Relaxed structures from a DFT study of these cases:
- a C vacancy with N in place of Si beside it near the interface of SiO2 on the polar faces of 4H-SiC
- a C vacancy near the interface of SiO2 on the polar faces of 4H-SiC

They can include metastable forms and reference structures, such as a clean host or a free molecule. Learned potentials proposed many of the starting structures, and made any amorphous part.

A periodic cell (C90H8NO63Si119, charge -2, net moment 1 μB), relaxed in r2SCAN:
281
Lattice="11.0972 0 0 -0.4268 11.089 0 -0.8096 0.6209 25.9901" pbc="T T T"
C 4.055 4.616 0.511
C 4.924 1.616 0.642
C 3.162 7.605 0.629
C 7.95 1.024 0.733
C 0.964 5.282 0.733
C 6.151 6.842 0.7
C 8.265 9.008 0.698
C 10.84 0.091 0.759
C 1.876 2.364 0.757
C 10.005 3.033 0.784
C 7.024 3.872 0.778
C 9.173 6.047 0.817
C 0.17 8.268 0.8
C 5.296 9.795 0.778
C 2.306 10.54 0.753
Si 3.615 2.877 1.243
Si 2.746 5.833 1.184
Si 5.731 5.11 1.308
Si 4.871 8.064 1.34
Si 1.883 8.797 1.345
Si 7.025 10.302 1.278
Si 1.448 0.643 1.381
Si 6.586 2.157 1.352
Si 0.596 3.559 1.393
Si 8.727 4.298 1.4
Si -0.236 6.565 1.444
Si 7.845 7.302 1.361
Si 9.971 9.48 1.383
Si 4.024 11.021 1.363
Si 9.621 1.344 1.5
C 2.741 5.82 3.13
C 6.582 2.13 3.231
C 3.608 2.876 3.161
C 5.719 5.087 3.2
C 7.864 7.297 3.239
C 4.872 8.044 3.213
C 1.889 8.78 3.223
C 7.024 10.29 3.189
C 4.022 11.011 3.232
C 1.452 0.646 3.254
C 9.587 1.367 3.329
C 0.605 3.588 3.264
C 8.722 4.335 3.267
C -0.234 6.549 3.291
C 9.986 9.5 3.259
Si 2.328 4.102 3.833
Si 4.441 6.315 3.84
Si 6.58 8.55 3.849
Si 6.159 0.406 3.864
Si 3.17 1.154 3.857
Si 0.193 1.874 3.929
Si 8.284 2.61 3.904
Si 5.298 3.36 3.856
Si 10.43 4.821 3.907
Si 7.425 5.571 3.873
Si 1.485 7.047 3.861
Si 9.571 7.783 3.9
Si 3.594 9.274 3.857
Si 0.607 10.003 3.885
Si 8.713 10.732 3.907
C 6.154 0.39 5.742
C 3.164 1.142 5.744
C 5.298 3.349 5.749
C 2.329 4.096 5.734
C 4.448 6.308 5.741
C 6.579 8.544 5.743
C 3.59 9.255 5.729
C 0.18 1.875 5.797
C 8.276 2.607 5.776
C 10.423 4.825 5.781
C 7.427 5.57 5.762
C 1.481 7.04 5.752
C 9.571 7.784 5.776
C 0.608 10.003 5.773
C 8.709 10.736 5.783
Si 1.465 0.648 6.408
Si 9.556 1.38 6.413
Si 6.56 2.105 6.401
Si 3.601 2.854 6.406
Si 0.625 3.606 6.397
Si 8.707 4.331 6.406
Si 5.718 5.069 6.398
Si 2.756 5.809 6.402
Si -0.23 6.554 6.388
Si 7.85 7.306 6.382
Si 4.873 8.04 6.383
Si 1.897 8.768 6.393
Si 9.996 9.513 6.411
Si 6.997 10.267 6.415
Si 4.017 10.979 6.361
C 3.999 10.938 8.196
C 1.457 0.657 8.286
C 9.552 1.387 8.285
C 6.548 2.092 8.266
C 3.597 2.84 8.285
C 0.635 3.615 8.267
C 8.705 4.335 8.284
C 5.724 5.064 8.287
C 2.762 5.809 8.299
C -0.226 6.565 8.26
C 7.849 7.324 8.251
C 4.884 8.037 8.272
C 1.892 8.769 8.277
C 9.995 9.526 8.289
C 6.999 10.29 8.302
Si 9.144 6.101 8.848
Si 1.904 2.386 8.942
Si 10.031 3.101 8.872
Si 6.973 3.783 8.915
Si 1.051 5.331 8.926
Si 6.154 6.8 8.911
Si 3.188 7.544 8.926
Si 0.186 8.292 8.91
Si 8.273 9.055 8.919
Si 5.287 9.779 8.924
Si 2.319 10.51 8.899
Si -0.685 11.264 8.922
Si 7.834 0.945 8.978
Si 4.847 1.52 8.966
Si 4.029 4.538 8.951
C 10.066 3.121 10.731
C 9.162 6.141 10.694
C 1.867 2.414 10.837
C 7.016 3.695 10.796
C 1.063 5.354 10.834
C 6.161 6.808 10.8
C 3.204 7.56 10.829
C 0.201 8.322 10.799
C 8.267 9.094 10.81
C 5.276 9.885 10.813
C 2.323 10.577 10.775
C -0.696 11.29 10.81
C 7.817 1.093 10.926
C 4.057 4.486 10.861
Si 8.742 4.358 11.127
Si 4.397 0.304 11.36
Si 1.457 0.688 11.412
Si 5.784 5.015 11.408
Si -0.244 6.584 11.41
Si 7.867 7.324 11.399
Si 1.93 8.842 11.415
Si 9.999 9.563 11.402
Si 6.968 10.374 11.442
Si 9.58 1.468 11.473
N 6.837 2.239 11.536
Si 0.613 3.639 11.474
Si 2.793 5.805 11.468
Si 4.901 8.123 11.459
Si 3.574 2.718 11.626
C 8.773 4.388 12.849
C 6.687 2.233 13.178
C 1.488 0.703 13.283
C 5.831 5.114 13.276
C -0.263 6.57 13.317
C 7.907 7.305 13.3
C 1.898 8.839 13.29
C 10.021 9.586 13.275
C 7.029 10.313 13.331
C 9.605 1.486 13.446
C 0.577 3.655 13.433
C 2.797 5.884 13.374
C 4.931 8.091 13.409
C 4.041 11.043 13.388
C 3.564 2.969 13.576
Si 7.651 5.473 13.81
Si 6.185 0.501 13.861
Si 8.377 2.917 13.873
Si 5.374 3.429 13.894
Si 10.219 4.831 13.879
Si 4.569 6.329 13.912
Si 1.449 7.117 13.894
Si 9.607 7.845 13.853
Si 0.628 10.072 13.888
Si 8.734 10.816 13.925
Si 3.191 1.171 13.984
Si 0.242 1.901 14.005
Si 6.668 8.569 13.965
Si 3.587 9.29 13.998
Si 2.252 4.23 14.08
C 8.736 4.453 15.169
H 1.298 7.201 15.344
O 6.143 0.664 15.495
O 5.609 3.611 15.546
O 4.809 6.163 15.549
O 9.549 7.979 15.491
O 0.66 10.219 15.547
O 2.969 1.007 15.626
O 7.001 8.609 15.612
O 3.344 8.992 15.637
O 8.746 10.566 15.567
O 0.439 1.679 15.679
O 1.92 4.555 15.691
Si 8.505 9.054 16.123
Si 1.534 0.551 16.225
H 8.706 4.492 16.256
Si 5.219 4.886 16.466
Si 6.239 0.853 17.074
H 10.41 1.758 17.088
Si 2.429 5.166 17.096
O 2.506 6.778 17.116
Si 3.104 8.288 17.081
O 7.459 1.874 17.346
O 3.899 4.529 17.346
O 6.29 5.271 17.622
O 4.901 1.528 17.724
O 8.804 9.017 17.695
O 1.64 0.429 17.837
O 4.565 8.237 17.764
O 6.077 10.481 17.758
O 10.032 1.571 17.963
O 2.108 9.122 18.062
Si 8.629 2.198 18.399
O 1.552 4.655 18.365
O 8.757 3.816 18.564
Si 5.61 9.149 18.562
O 8.971 6.533 18.711
Si 8.414 8.047 18.917
Si 1.496 10.34 18.933
O 6.803 8.141 18.988
Si 4.559 2.266 19.127
Si 5.88 5.086 19.211
O 2.989 2.627 19.287
O 5.47 3.543 19.436
Si 8.703 5.134 19.5
H 4.83 6.002 19.649
Si 1.898 3.746 19.666
O 0.096 10.024 19.675
O 8.18 1.475 19.784
O 4.92 9.642 19.927
O 7.213 5.299 20.114
O 0.519 3.066 20.191
O 2.535 10.688 20.155
O 4.977 1.218 20.278
O 9.041 8.64 20.273
Si 4.089 10.81 20.64
O 9.78 4.928 20.686
Si -0.993 9.719 20.827
O 2.456 4.663 20.915
Si 8.684 1.195 21.286
Si -0.522 3.652 21.3
O 9.283 11.024 21.325
O 9.528 2.513 21.73
O 1.051 6.712 21.763
O -0.245 9.029 22.089
O 7.365 0.955 22.218
Si 1.658 5.266 22.197
O 4.542 10.691 22.194
O 0.411 4.241 22.509
Si 0.183 7.64 22.77
Si 5.632 11.534 23.065
O 9.957 6.791 23.209
O 2.527 5.531 23.533
O 5.217 1.571 23.83
O 8.837 4.444 24.095
O 1.129 7.914 24.058
O 4.074 3.687 24.215
O 9.757 2.014 24.315
O 5.077 5.971 24.313
O 3.927 8.161 24.27
O 6.663 8.236 24.275
O 2.383 10.099 24.332
O 8.701 10.359 24.329
O 6.16 10.643 24.289
O -0.008 11.221 24.327
O 2.618 1.559 24.358
Si 9.584 5.865 24.479
Si 3.673 5.165 24.628
Si 4.064 2.193 24.755
Si 5.314 7.495 24.83
Si 2.436 8.545 24.779
Si 7.306 9.657 24.84
Si 1.491 11.3 24.908
Si 9.626 11.608 24.892
Si 8.794 3.107 25.051
O 7.438 2.129 25.32
O -0.099 5.659 25.287
O 8.531 6.742 25.354
H 0.984 3 25.652
H 6.249 4.484 25.674
H -0.666 8.84 25.696
H 4.456 10.426 25.675

A periodic cell (C90H8NO63Si119, charge -1), relaxed in r2SCAN:
281
Lattice="11.0972 0 0 -0.4268 11.089 0 -0.8096 0.6209 25.9901" pbc="T T T"
C 4.059 4.604 0.512
C 4.93 1.604 0.65
C 3.167 7.591 0.63
C 7.959 1.01 0.738
C 0.971 5.269 0.735
C 6.156 6.828 0.704
C 8.27 8.996 0.697
C 10.848 0.08 0.762
C 1.884 2.351 0.765
C 10.014 3.02 0.788
C 7.032 3.857 0.783
C 9.181 6.033 0.82
C 0.178 8.253 0.805
C 5.303 9.782 0.781
C 2.315 10.526 0.759
Si 3.624 2.866 1.244
Si 2.752 5.82 1.183
Si 5.737 5.096 1.306
Si 4.875 8.051 1.337
Si 1.89 8.783 1.346
Si 7.031 10.289 1.276
Si 1.456 0.628 1.383
Si 6.594 2.143 1.356
Si 0.604 3.548 1.394
Si 8.736 4.284 1.402
Si -0.229 6.55 1.446
Si 7.852 7.288 1.357
Si 9.979 9.466 1.378
Si 4.032 11.009 1.364
Si 9.63 1.334 1.501
C 2.749 5.807 3.134
C 6.591 2.116 3.24
C 3.619 2.865 3.169
C 5.728 5.074 3.203
C 7.874 7.281 3.237
C 4.876 8.033 3.217
C 1.899 8.767 3.231
C 7.032 10.277 3.192
C 4.032 10.999 3.24
C 1.465 0.634 3.259
C 9.598 1.356 3.334
C 0.616 3.577 3.271
C 8.732 4.318 3.273
C -0.227 6.532 3.298
C 9.996 9.486 3.257
Si 2.339 4.089 3.838
Si 4.449 6.302 3.838
Si 6.59 8.534 3.842
Si 6.169 0.394 3.868
Si 3.182 1.144 3.861
Si 0.208 1.862 3.928
Si 8.291 2.596 3.91
Si 5.309 3.35 3.86
Si 10.437 4.805 3.916
Si 7.436 5.557 3.872
Si 1.492 7.034 3.861
Si 9.579 7.77 3.898
Si 3.602 9.267 3.865
Si 0.615 9.992 3.884
Si 8.725 10.717 3.905
C 2.343 4.085 5.75
C 4.456 6.298 5.74
C 6.588 8.526 5.731
C 6.166 0.378 5.755
C 3.182 1.138 5.759
C 0.2 1.865 5.794
C 8.283 2.59 5.791
C 5.314 3.341 5.761
C 10.428 4.805 5.798
C 7.439 5.556 5.762
C 1.486 7.03 5.752
C 9.582 7.773 5.776
C 3.602 9.257 5.751
C 0.619 9.996 5.774
C 8.724 10.722 5.777
Si 1.478 0.639 6.412
Si 9.58 1.363 6.404
Si 6.574 2.091 6.419
Si 3.619 2.851 6.409
Si 0.638 3.589 6.409
Si 8.705 4.313 6.423
Si 5.734 5.067 6.398
Si 2.761 5.806 6.398
Si -0.226 6.539 6.391
Si 7.862 7.292 6.379
Si 4.885 8.026 6.375
Si 1.9 8.758 6.391
Si 10.007 9.501 6.411
Si 7.016 10.239 6.401
Si 4.031 10.982 6.377
C 7.861 7.3 8.246
C 1.483 0.648 8.291
C 9.585 1.369 8.253
C 6.561 2.054 8.314
C 3.628 2.847 8.318
C 0.65 3.595 8.285
C 8.692 4.302 8.312
C 5.736 5.064 8.286
C 2.758 5.809 8.29
C -0.227 6.542 8.262
C 4.885 8.022 8.261
C 1.894 8.754 8.273
C 10.011 9.512 8.287
C 7.016 10.241 8.266
C 4.016 10.949 8.255
Si 10.038 3.069 8.885
Si 4.04 4.587 8.946
Si 1.05 5.317 8.93
Si 9.141 6.069 8.854
Si 6.167 6.802 8.91
Si 3.188 7.539 8.921
Si 0.184 8.268 8.911
Si 8.295 9.022 8.919
Si 5.324 9.746 8.898
Si 2.312 10.481 8.897
Si -0.663 11.251 8.927
Si 7.899 0.866 8.981
Si 4.86 1.544 8.959
Si 1.932 2.374 8.967
Si 6.937 3.757 8.963
C 10.083 3.072 10.741
C 9.131 6.064 10.692
C 8.016 0.807 10.761
C 4.059 4.651 10.839
C 1.057 5.335 10.836
C 6.167 6.867 10.799
C 3.196 7.569 10.824
C 0.189 8.272 10.797
C 8.313 9.008 10.804
C 5.328 9.806 10.789
C 2.329 10.508 10.774
C -0.604 11.273 10.81
C 2.037 2.405 10.867
C 6.846 3.769 10.868
Si 8.69 4.277 11.137
Si 4.024 11.031 11.347
Si 1.513 0.685 11.415
Si 9.569 1.392 11.43
Si -0.276 6.535 11.409
Si 7.89 7.295 11.4
Si 1.894 8.796 11.412
Si 10.021 9.55 11.394
Si 7.059 10.324 11.404
Si 0.658 3.604 11.479
Si 5.766 5.153 11.46
Si 2.761 5.85 11.47
Si 4.903 8.097 11.458
Si 3.886 2.959 11.602
N 6.053 2.75 11.769
C 8.747 4.389 12.848
C 6.544 2.351 13.22
C 1.487 0.71 13.276
C 5.812 5.188 13.337
C -0.284 6.556 13.312
C 7.905 7.312 13.298
C 1.881 8.836 13.285
C 10.02 9.588 13.269
C 7.022 10.329 13.306
C 4.029 11.079 13.297
C 9.577 1.484 13.433
C 0.577 3.651 13.432
C 2.786 5.902 13.378
C 4.918 8.124 13.402
C 3.606 2.98 13.523
Si 6.186 0.555 13.804
Si 8.325 2.913 13.828
Si 7.642 5.491 13.829
Si 10.2 4.813 13.873
Si 1.419 7.113 13.896
Si 9.6 7.849 13.851
Si 0.617 10.08 13.886
Si 8.723 10.82 13.916
Si 3.173 1.201 13.954
Si 0.218 1.9 13.994
Si 5.353 3.52 14.019
Si 4.548 6.384 13.954
Si 6.667 8.591 13.956
Si 3.562 9.29 13.986
Si 2.252 4.235 14.058
C 8.704 4.431 15.162
H 1.253 7.207 15.34
O 6.097 0.691 15.442
O 9.545 7.982 15.487
O 0.67 10.234 15.541
O 2.983 1.018 15.589
O 4.753 6.275 15.595
O 6.994 8.613 15.598
O 3.339 9.04 15.623
O 8.738 10.565 15.556
O 0.446 1.69 15.662
O 5.516 3.737 15.66
O 2.009 4.526 15.684
Si 8.497 9.057 16.12
Si 1.543 0.57 16.212
H 8.676 4.46 16.248
Si 5.179 5.035 16.559
Si 6.22 0.855 17.033
H 10.402 1.781 17.086
Si 2.393 5.214 17.105
O 2.415 6.831 17.082
Si 3.076 8.318 17.071
O 7.458 1.852 17.307
O 3.878 4.688 17.461
O 4.895 1.536 17.702
O 6.27 5.413 17.69
O 8.789 9.02 17.69
O 6.044 10.469 17.691
O 1.646 0.466 17.822
O 4.534 8.23 17.755
O 10.023 1.594 17.958
O 2.102 9.17 18.049
O 1.49 4.668 18.339
Si 8.606 2.201 18.383
O 8.708 3.822 18.547
Si 5.586 9.158 18.536
O 8.944 6.536 18.703
Si 8.394 8.052 18.914
Si 1.485 10.379 18.929
O 6.783 8.164 18.983
Si 4.565 2.293 19.1
O 2.996 2.669 19.236
Si 5.881 5.124 19.274
O 5.495 3.561 19.389
Si 8.697 5.135 19.495
Si 1.885 3.76 19.636
O 0.084 10.051 19.663
O 8.165 1.474 19.768
H 4.834 6.003 19.785
O 4.898 9.683 19.888
O 0.53 3.048 20.179
O 7.228 5.301 20.161
O 2.519 10.727 20.152
O 4.965 1.254 20.266
O 9.036 8.644 20.263
O 9.805 4.922 20.65
Si 4.079 10.845 20.623
Si -1 9.725 20.817
O 2.445 4.679 20.883
Si 8.677 1.2 21.271
Si -0.514 3.644 21.28
O 9.272 11.027 21.319
O 9.524 2.516 21.713
O 1.054 6.717 21.759
O -0.248 9.029 22.076
O 7.364 0.964 22.213
Si 1.659 5.267 22.18
O 4.539 10.708 22.173
O 0.414 4.239 22.492
Si 0.182 7.643 22.762
Si 5.635 11.531 23.056
O 9.963 6.787 23.212
O 2.534 5.52 23.518
O 5.226 1.556 23.847
O 8.845 4.434 24.102
O 1.128 7.916 24.055
O 4.078 3.675 24.221
O 9.768 2.003 24.314
O 5.082 5.956 24.319
O 3.932 8.145 24.272
O 6.672 8.217 24.283
O 2.399 10.091 24.34
O 8.707 10.347 24.333
O 6.163 10.622 24.271
O 0 11.204 24.335
O 2.621 1.551 24.369
Si 9.595 5.856 24.477
Si 3.673 5.154 24.618
Si 4.069 2.18 24.759
Si 5.319 7.48 24.829
Si 2.44 8.534 24.774
Si 7.31 9.645 24.833
Si 1.5 11.287 24.91
Si 9.633 11.597 24.89
Si 8.805 3.095 25.05
O 7.452 2.111 25.328
O -0.089 5.646 25.29
O 8.543 6.729 25.359
H 0.993 2.987 25.66
H 6.256 4.467 25.679
H -0.652 8.821 25.7
H 4.463 10.414 25.678

A periodic cell (C90H8NO63Si119, charge -1), relaxed in r2SCAN:
281
Lattice="11.0972 0 0 -0.4268 11.089 0 -0.8096 0.6209 25.9901" pbc="T T T"
C 4.046 4.64 0.501
C 4.917 1.636 0.64
C 3.156 7.632 0.627
C 7.942 1.045 0.736
C 0.956 5.305 0.727
C 6.142 6.869 0.702
C 8.258 9.032 0.704
C 10.831 0.115 0.761
C 1.867 2.386 0.751
C 9.992 3.055 0.78
C 7.014 3.894 0.777
C 9.166 6.07 0.815
C 0.165 8.293 0.802
C 5.287 9.819 0.782
C 2.3 10.565 0.753
Si 3.608 2.901 1.229
Si 2.739 5.86 1.17
Si 5.722 5.135 1.299
Si 4.862 8.09 1.341
Si 1.878 8.823 1.344
Si 7.015 10.325 1.277
Si 1.44 0.666 1.376
Si 6.578 2.179 1.35
Si 0.585 3.582 1.38
Si 8.718 4.322 1.393
Si -0.242 6.589 1.437
Si 7.836 7.326 1.359
Si 9.965 9.504 1.382
Si 4.017 11.046 1.361
Si 9.613 1.369 1.496
C 2.735 5.853 3.117
C 6.574 2.155 3.233
C 3.599 2.905 3.151
C 5.711 5.119 3.194
C 7.856 7.325 3.24
C 4.862 8.077 3.222
C 1.886 8.81 3.228
C 7.014 10.318 3.195
C 4.016 11.04 3.235
C 1.445 0.672 3.252
C 9.579 1.392 3.329
C 0.593 3.612 3.252
C 8.714 4.361 3.262
C -0.24 6.576 3.288
C 9.979 9.526 3.26
Si 3.162 1.181 3.85
Si 5.291 3.394 3.84
Si 2.314 4.138 3.806
Si 4.433 6.346 3.835
Si 6.149 0.435 3.868
Si 0.187 1.899 3.922
Si 8.277 2.638 3.897
Si 10.422 4.848 3.895
Si 7.42 5.599 3.865
Si 1.479 7.077 3.854
Si 9.564 7.809 3.896
Si 6.573 8.579 3.851
Si 3.587 9.312 3.872
Si 0.599 10.03 3.882
Si 8.705 10.757 3.909
C 3.156 1.179 5.739
C 5.291 3.391 5.73
C 2.309 4.146 5.695
C 4.444 6.348 5.743
C 1.476 7.078 5.746
C 6.144 0.425 5.757
C 0.174 1.901 5.793
C 8.271 2.638 5.774
C 10.415 4.854 5.771
C 7.426 5.602 5.755
C 9.567 7.812 5.775
C 6.574 8.579 5.752
C 3.588 9.31 5.76
C 0.6 10.031 5.771
C 8.701 10.762 5.789
Si 3.574 2.912 6.343
Si 1.459 0.67 6.401
Si 9.55 1.404 6.406
Si 6.551 2.147 6.389
Si 0.619 3.637 6.375
Si 8.703 4.363 6.395
Si 5.721 5.107 6.384
Si 2.746 5.846 6.385
Si -0.233 6.58 6.38
Si 7.848 7.336 6.379
Si 4.867 8.08 6.392
Si 1.89 8.802 6.398
Si 9.991 9.537 6.41
Si 6.99 10.298 6.423
Si 4.008 11.042 6.404
C 3.544 2.931 8.18
C 0.624 3.634 8.245
C 1.452 0.666 8.28
C 9.539 1.403 8.281
C 6.531 2.137 8.255
C 8.708 4.356 8.278
C 5.732 5.099 8.276
C 2.753 5.846 8.281
C -0.226 6.58 8.253
C 7.848 7.345 8.251
C 4.876 8.085 8.287
C 1.889 8.796 8.284
C 9.99 9.54 8.29
C 6.987 10.315 8.323
C 3.993 11.044 8.287
Si 9.147 6.118 8.842
Si 1.895 2.4 8.895
Si 10.037 3.113 8.864
Si 6.98 3.807 8.9
Si 4.022 4.587 8.914
Si 1.052 5.341 8.914
Si 6.152 6.834 8.905
Si 3.179 7.565 8.927
Si 0.182 8.3 8.912
Si 8.269 9.069 8.919
Si 2.311 10.525 8.928
Si -0.69 11.274 8.917
Si 7.812 0.978 8.965
Si 4.781 1.741 8.952
Si 5.266 9.834 8.954
C 10.11 3.098 10.723
C 9.159 6.124 10.689
C 1.946 2.346 10.787
C 7.051 3.67 10.797
C 4.087 4.469 10.807
C 1.079 5.322 10.822
C 6.169 6.806 10.795
C 3.204 7.526 10.832
C 0.179 8.28 10.802
C 8.257 9.097 10.811
C 2.283 10.482 10.81
C -0.7 11.271 10.807
C 7.802 1.115 10.93
C 5.251 9.885 10.861
Si 8.782 4.337 11.126
Si 3.784 2.5 11.323
Si 1.459 0.653 11.411
Si 5.787 5.007 11.39
Si -0.242 6.541 11.409
Si 7.872 7.313 11.402
Si 1.898 8.763 11.434
Si 9.999 9.543 11.407
Si 9.595 1.457 11.477
N 6.859 2.248 11.521
Si 0.683 3.589 11.457
Si 2.816 5.754 11.453
Si 4.893 8.082 11.481
Si 6.967 10.37 11.463
Si 3.89 11.107 11.606
C 8.798 4.349 12.844
C 6.706 2.2 13.123
C 1.502 0.66 13.28
C 5.851 5.072 13.254
C -0.254 6.523 13.313
C 7.92 7.272 13.298
C 1.896 8.769 13.312
C 10.03 9.552 13.275
C 7.036 10.282 13.342
C 9.621 1.452 13.442
C 0.615 3.603 13.412
C 2.822 5.823 13.355
C 4.94 8.038 13.426
C 3.639 2.875 13.475
C 4.027 10.927 13.503
Si 7.671 5.431 13.802
Si 6.197 0.461 13.876
Si 8.399 2.879 13.87
Si 5.385 3.384 13.861
Si 10.249 4.781 13.871
Si 4.586 6.268 13.912
Si 1.46 7.037 13.902
Si 9.622 7.806 13.855
Si 0.64 10.028 13.895
Si 8.75 10.784 13.932
Si 3.2 1.14 13.994
Si 0.262 1.86 14.005
Si 2.32 4.141 14.022
Si 6.68 8.527 13.977
Si 3.575 9.187 14.068
C 8.754 4.404 15.162
H 1.311 7.089 15.354
O 6.171 0.691 15.487
O 5.642 3.56 15.51
O 4.83 6.098 15.544
O 9.566 7.946 15.489
O 0.683 10.189 15.547
O 2.965 1.014 15.632
O 2.014 4.449 15.644
O 7.02 8.575 15.615
O 8.761 10.533 15.568
O 0.437 1.638 15.677
O 3.325 8.884 15.682
Si 8.526 9.021 16.13
Si 1.542 0.522 16.235
H 8.719 4.438 16.248
Si 5.251 4.816 16.457
Si 6.251 0.828 17.081
H 10.418 1.724 17.102
Si 2.463 5.062 17.073
O 2.519 6.677 17.129
Si 3.088 8.195 17.135
O 3.939 4.447 17.343
O 7.477 1.837 17.354
O 6.322 5.207 17.606
O 4.914 1.5 17.728
O 8.833 8.992 17.697
O 6.062 10.431 17.72
O 4.548 8.185 17.815
O 1.242 11.464 17.839
O 10.044 1.526 17.975
O 2.068 9.033 18.084
O 1.559 4.543 18.315
Si 8.646 2.17 18.408
O 8.786 3.789 18.549
Si 5.621 9.11 18.564
O 8.999 6.508 18.705
Si 8.435 8.018 18.918
Si 1.502 10.285 18.943
O 6.823 8.103 18.959
Si 4.577 2.232 19.139
Si 5.906 5.044 19.2
O 3.009 2.583 19.315
O 5.496 3.504 19.443
Si 8.729 5.107 19.489
H 4.854 5.965 19.619
Si 1.901 3.696 19.66
O 0.097 10.017 19.689
O 8.183 1.462 19.793
O 4.979 9.621 19.944
O 7.238 5.269 20.099
O 2.566 10.624 20.143
O 0.529 3.019 20.201
O 4.997 1.179 20.283
O 9.048 8.619 20.277
Si 4.113 10.771 20.645
O 9.803 4.901 20.676
Si -0.996 9.707 20.834
O 2.441 4.662 20.881
Si 8.682 1.182 21.296
Si -0.51 3.624 21.303
O 9.273 11.006 21.333
O 9.531 2.496 21.741
O 1.048 6.709 21.757
O -0.242 9.03 22.099
O 7.362 0.948 22.226
Si 1.658 5.261 22.176
O 4.546 10.664 22.206
O 0.422 4.229 22.506
Si 0.186 7.637 22.768
Si 5.625 11.531 23.067
O 9.955 6.795 23.204
O 2.537 5.53 23.507
O 5.202 1.572 23.818
O 8.817 4.463 24.097
O 1.133 7.912 24.058
O 4.097 3.706 24.222
O 9.743 2.035 24.319
O 5.076 5.996 24.315
O 3.924 8.187 24.271
O 6.662 8.255 24.281
O 2.368 10.119 24.328
O 8.697 10.377 24.335
O 6.152 10.664 24.311
O -0.016 11.249 24.33
O 2.609 1.586 24.361
Si 9.574 5.88 24.475
Si 3.674 5.183 24.613
Si 4.063 2.208 24.748
Si 5.309 7.52 24.828
Si 2.43 8.566 24.772
Si 7.302 9.677 24.844
Si 1.484 11.324 24.903
Si 9.617 11.63 24.891
Si 8.777 3.126 25.047
O 7.421 2.148 25.323
O -0.109 5.67 25.285
O 8.53 6.767 25.354
H 0.973 3.017 25.646
H 6.237 4.503 25.673
H -0.667 8.869 25.697
H 4.449 10.447 25.679
